Relaxed surfaces of ScNbO4 (P2/c)

Miller indices refer to the conventional cell with roughly a = 5.6 Å, b = 5.6 Å, c = 5.7 Å, beta = 119.4°. A slab's termination, or an adsorbate's site, needn't be the most stable one. Unless it was free, the lattice is the bulk crystal's, which may come from another functional.

A (001) slab (8 Nb, 32 O and 8 Sc atoms), relaxed in r2SCAN:
48
Lattice="5.5368 0 0 0 11.0577 0 0 0 23.6632" pbc="T T F"
O 4.432 6.654 6.642
O 3.663 1.754 7.283
O 1.004 4.588 7.253
O 0.489 10.434 7.293
Sc 2.301 3.255 7.933
Nb 5.244 5.778 7.887
Sc 1.79 9.16 8.021
Nb 4.81 0.58 8.083
O 3.8 4.527 8.441
O 0.97 7.349 8.448
O 3.487 10.197 8.425
O 0.765 1.877 8.494
O 2.006 3.412 10.017
O 4.909 6.228 9.968
O 1.731 9.112 10.037
O 4.81 0.685 10.059
Nb 0.756 2.066 10.51
Sc 3.48 4.81 10.474
Nb 0.702 7.519 10.498
Sc 3.393 10.255 10.536
O 2.018 0.712 10.976
O 4.869 3.343 11.035
O 2.065 6.275 10.985
O 4.736 8.764 11.021
O 0.792 2.188 12.589
O 3.463 4.676 12.626
O 0.659 7.609 12.576
O 3.51 10.24 12.635
Sc 2.135 0.697 13.075
Nb 4.826 3.433 13.113
Sc 2.048 6.141 13.137
Nb 4.772 8.886 13.101
O 3.797 1.84 13.574
O 0.619 4.723 13.643
O 3.522 7.54 13.594
O 0.718 10.266 13.551
O 4.763 9.075 15.117
O 2.041 0.755 15.186
O 4.558 3.603 15.163
O 1.728 6.425 15.17
Nb 0.718 10.372 15.528
Sc 3.738 1.792 15.59
Nb 0.284 5.173 15.724
Sc 3.227 7.696 15.678
O 5.039 0.518 16.318
O 1.865 9.198 16.328
O 4.524 6.364 16.358
O 1.096 4.298 16.969

A (110) slab (6 Nb, 24 O and 6 Sc atoms), relaxed in r2SCAN:
36
Lattice="5.8353 0 0 -2.5743 7.389 0 0 0 24.79" pbc="T T F"
O 1.83 6.891 7.518
O 3.187 3.166 7.66
O -1.182 5.675 8.197
Sc 0.174 0.04 8.313
O 0.121 2.206 8.252
Nb -1.061 3.813 8.503
O 2.132 0.858 8.956
O 0.868 4.375 9.025
Sc 0.702 6.478 8.999
Nb 1.937 2.71 9.116
O 3.877 3.487 10.055
O 2.492 7.085 10.054
O 1.701 2.667 11.042
O 0.34 6.364 11.216
Nb 2.114 7.004 11.942
Sc 3.416 3.312 12.116
O 4.475 1.521 12.157
O 3.173 5.358 12.217
O 0.775 0.214 12.573
O -0.527 4.05 12.633
Sc 0.531 2.26 12.674
Nb -0.74 5.957 12.848
O 1.034 6.597 13.574
O 2.247 2.904 13.748
O 0.07 2.084 14.735
O -1.118 5.875 14.736
Nb 2.011 2.861 15.674
O 3.08 1.197 15.765
O 1.815 4.714 15.834
Sc 0.672 6.482 15.791
Nb 5.009 1.759 16.287
O 3.826 3.365 16.538
Sc 3.773 5.532 16.477
O 2.555 7.285 16.593
O 0.761 2.405 17.13
O -0.457 6.069 17.272

A (112) slab (12 Nb, 48 O and 12 Sc atoms), relaxed in r2SCAN:
72
Lattice="7.8246 0 0 1.9085 11.0307 0 0 0 28.9308" pbc="T T F"
O 1.942 5.432 7.119
Nb 1.918 5.12 8.803
O 1.956 3.291 9.132
Sc 5.814 4.982 9.134
O 7.773 5.457 9.205
O 3.878 5.552 9.237
O 5.839 3.016 9.29
O 1.96 6.602 10.435
O 5.78 6.383 10.628
O 4.009 8.61 10.606
Sc 1.936 2.067 10.685
Nb 5.799 1.954 10.82
O 5.85 0.112 10.946
Sc 7.805 6.525 10.987
Nb 3.857 6.759 10.984
O 1.944 0.128 11.122
O 3.93 2.223 11.145
O 7.752 2.259 11.174
Nb 3.834 9.728 12.249
O 3.807 5.311 12.305
O 7.815 5.191 12.403
O 1.856 3.134 12.484
O 5.885 3.079 12.488
Sc 7.773 9.789 12.491
O 7.75 7.707 12.721
O 3.775 7.747 12.811
O 1.976 9.913 12.804
Nb 7.844 3.247 12.935
Sc 3.861 3.357 12.877
O 5.738 9.901 12.899
O 7.8 1.831 14.173
Sc 3.777 6.302 14.186
Nb 7.752 6.315 14.159
O 3.873 1.725 14.271
O 3.926 10.613 14.299
O 7.662 10.628 14.327
O 1.766 6.513 14.632
O 5.855 6.497 14.603
O 7.735 4.37 14.66
Sc 1.916 10.824 14.745
O 3.808 4.264 14.758
Nb 5.765 10.811 14.772
Nb 3.765 2.848 15.996
O 7.779 7.224 16.031
Sc 7.747 2.738 16.053
O 3.716 7.213 16.127
O 1.917 9.379 16.12
O 5.767 9.419 16.21
O 1.928 2.961 16.447
O 5.723 3.016 16.443
Sc 5.744 7.336 16.44
O 3.793 0.904 16.528
O 7.802 0.784 16.626
Nb 1.859 7.397 16.682
O 3.857 3.836 17.756
O 7.679 3.872 17.786
O 1.84 5.967 17.808
Nb 1.836 10.367 17.947
Sc 5.712 10.601 17.944
O 5.759 5.983 17.984
Nb 5.81 4.141 18.111
Sc 1.848 4.028 18.246
O 1.683 8.515 18.325
O 7.737 10.743 18.302
O 3.732 10.524 18.496
O 5.769 3.079 19.641
O 7.731 0.543 19.693
O 3.836 0.638 19.726
Sc 5.794 1.113 19.796
O 1.828 2.804 19.799
Nb 1.866 0.975 20.128
O 1.842 0.663 21.812

A (013) slab (14 Nb, 56 O and 14 Sc atoms), relaxed in r2SCAN:
84
Lattice="5.5289 0 0 2.717 17.3947 0 0 0 26.0177" pbc="T T F"
O 3.845 3.395 7.345
O 3.377 0.149 7.598
O 4.857 13.102 7.791
Sc 2.578 1.924 7.882
O 5.294 10.057 7.991
O 6.163 5.628 8.104
O 0.809 2.78 8.411
Nb 5.97 11.797 8.366
Nb 5.029 4.22 8.5
O 2.168 12.487 8.63
O 7.546 15.535 8.717
Sc 3.485 14.247 8.802
O 3.378 8.255 9.026
Sc 1.981 6.753 9.149
O 3.519 5.357 9.263
Nb 6.384 16.848 9.32
O 4.871 15.534 9.578
O 2.506 1.204 9.701
Nb 4.645 9.318 9.731
O 6.108 8.078 9.901
O 5.794 11.365 10.138
O 5.065 0.469 10.284
Sc 0.827 2.034 10.414
O 4.863 3.629 10.383
O 3.301 10.505 10.691
O 3.596 13.643 10.708
Sc 2.14 12.217 10.844
O 2.065 6.194 11.106
Nb 3.463 4.852 11.226
O 2.106 3.44 11.364
O 6.138 16.322 11.494
Nb 4.927 14.868 11.571
O 6.306 13.549 11.669
O 4.768 8.946 11.803
O 4.765 5.978 12.037
Sc 6.2 7.487 11.961
Sc 4.899 0.038 12.351
O 0.782 1.588 12.479
O 3.499 15.923 12.458
Nb 3.489 10.108 12.74
O 2.096 8.673 12.845
O 2.178 11.511 12.756
O 3.528 4.122 13.173
O 3.446 1.284 13.261
Nb 2.135 2.687 13.277
O 4.841 11.207 13.539
O 4.841 14.267 13.56
Sc 6.254 12.757 13.666
O 6.387 6.817 13.98
Sc 4.952 5.309 14.057
O 0.856 3.849 14.214
O 7.564 16.641 14.349
Nb 3.414 15.322 14.447
O 2.203 13.868 14.524
O 3.518 9.356 14.654
Nb 2.16 7.944 14.792
O 3.559 6.601 14.912
Sc 3.484 0.578 15.174
O 2.323 2.29 15.327
O 4.744 16.547 15.31
O 6.29 9.166 15.634
Sc 4.796 10.761 15.604
O 6.087 12.326 15.734
O 5.358 1.43 15.879
O 5.044 4.717 16.116
Nb 0.979 3.477 16.287
O 3.118 11.591 16.317
O 3.469 14.656 16.44
Nb 7.486 13.342 16.698
O 2.105 7.439 16.755
Sc 3.642 6.043 16.868
O 2.246 4.54 16.991
Sc 4.856 15.943 17.216
O 6.324 14.655 17.301
O 3.455 0.308 17.388
Nb 6.123 8.575 17.518
O 4.815 10.015 17.607
Nb 5.183 0.998 17.652
O 4.989 7.167 17.914
O 5.858 2.738 18.027
Sc 3.046 10.871 18.136
O 3.484 17.088 18.227
O 2.247 12.646 18.42
O 1.779 9.4 18.672

A (103) slab (16 Nb, 64 O and 16 Sc atoms), relaxed in r2SCAN:
96
Lattice="5.5368 0 0 0 19.9824 0 0 0 25.9148" pbc="T T F"
O 3.909 11.179 7.362
O 4.628 1.402 7.556
O 3.323 14.317 7.664
O 5.227 4.414 7.836
Sc 2.602 12.624 7.883
O 0.659 8.925 8.04
O 1.878 18.773 8.089
Nb 0.269 2.637 8.17
O 1.977 1.889 8.383
Sc 3.286 0.164 8.469
Nb 4.972 10.229 8.528
O 0.824 11.751 8.55
O 5.182 16.372 8.612
O 3.356 6.251 8.868
Sc 1.968 7.754 9.052
O 3.532 9.096 9.192
Nb 0.815 17.645 9.15
O 4.831 19.058 9.273
Sc 3.733 15.084 9.386
Nb 4.552 5.127 9.582
O 0.562 6.382 9.801
O 2.223 16.499 9.786
O 2.43 13.243 9.863
O 0.17 3.048 9.955
O 3.441 0.766 10.425
O 3.24 3.926 10.411
O 4.947 10.855 10.394
Nb 0.917 12.33 10.488
O 5.181 13.82 10.497
Sc 2.057 2.258 10.598
O 1.92 8.12 11.043
O 0.676 18.111 11.087
Sc 3.466 9.585 11.22
Nb 4.796 19.557 11.216
O 0.726 0.866 11.436
O 2.026 10.997 11.37
O 4.773 5.543 11.617
O 3.683 15.442 11.679
Nb 0.658 6.894 11.837
Sc 2.199 16.823 11.851
O 3.566 18.372 12.018
O 4.812 8.289 12.087
Sc 3.426 4.279 12.546
O 0.651 12.772 12.489
Nb 4.866 14.269 12.515
O 2.018 2.727 12.589
O 1.913 5.717 12.619
O 0.828 15.549 12.73
O 4.709 0.288 13.185
O 3.624 10.12 13.296
O 3.519 13.11 13.326
Nb 0.671 1.569 13.4
O 4.885 3.065 13.426
Sc 2.111 11.558 13.369
O 0.725 7.548 13.827
O 1.971 17.447 13.896
Nb 4.878 8.943 14.078
Sc 3.338 18.996 14.064
O 1.854 0.395 14.236
O 0.764 10.294 14.298
O 3.511 4.84 14.545
O 4.811 14.971 14.479
Sc 2.071 6.252 14.694
Nb 0.74 16.263 14.699
O 4.861 17.708 14.828
O 3.617 7.717 14.872
Sc 3.48 13.579 15.316
O 0.356 2.017 15.418
Nb 4.62 3.507 15.427
O 0.59 4.982 15.52
O 2.297 11.911 15.504
O 2.096 15.072 15.49
O 5.367 12.789 15.96
O 3.107 2.594 16.052
O 4.975 9.455 16.114
O 3.314 19.32 16.129
Nb 0.985 10.71 16.333
Sc 1.803 0.753 16.529
O 0.705 16.762 16.642
O 2.005 6.741 16.723
Nb 4.722 18.174 16.764
Sc 3.569 8.084 16.863
O 2.181 9.586 17.047
O 0.355 19.448 17.303
O 4.712 4.086 17.365
Nb 0.565 5.609 17.386
Sc 2.251 15.673 17.445
O 3.56 13.949 17.532
Nb 5.268 13.2 17.745
O 3.659 17.046 17.826
O 4.878 6.912 17.875
Sc 2.934 3.213 18.032
O 0.31 11.423 18.079
O 2.214 1.52 18.25
O 0.909 14.435 18.359
O 1.628 4.659 18.552
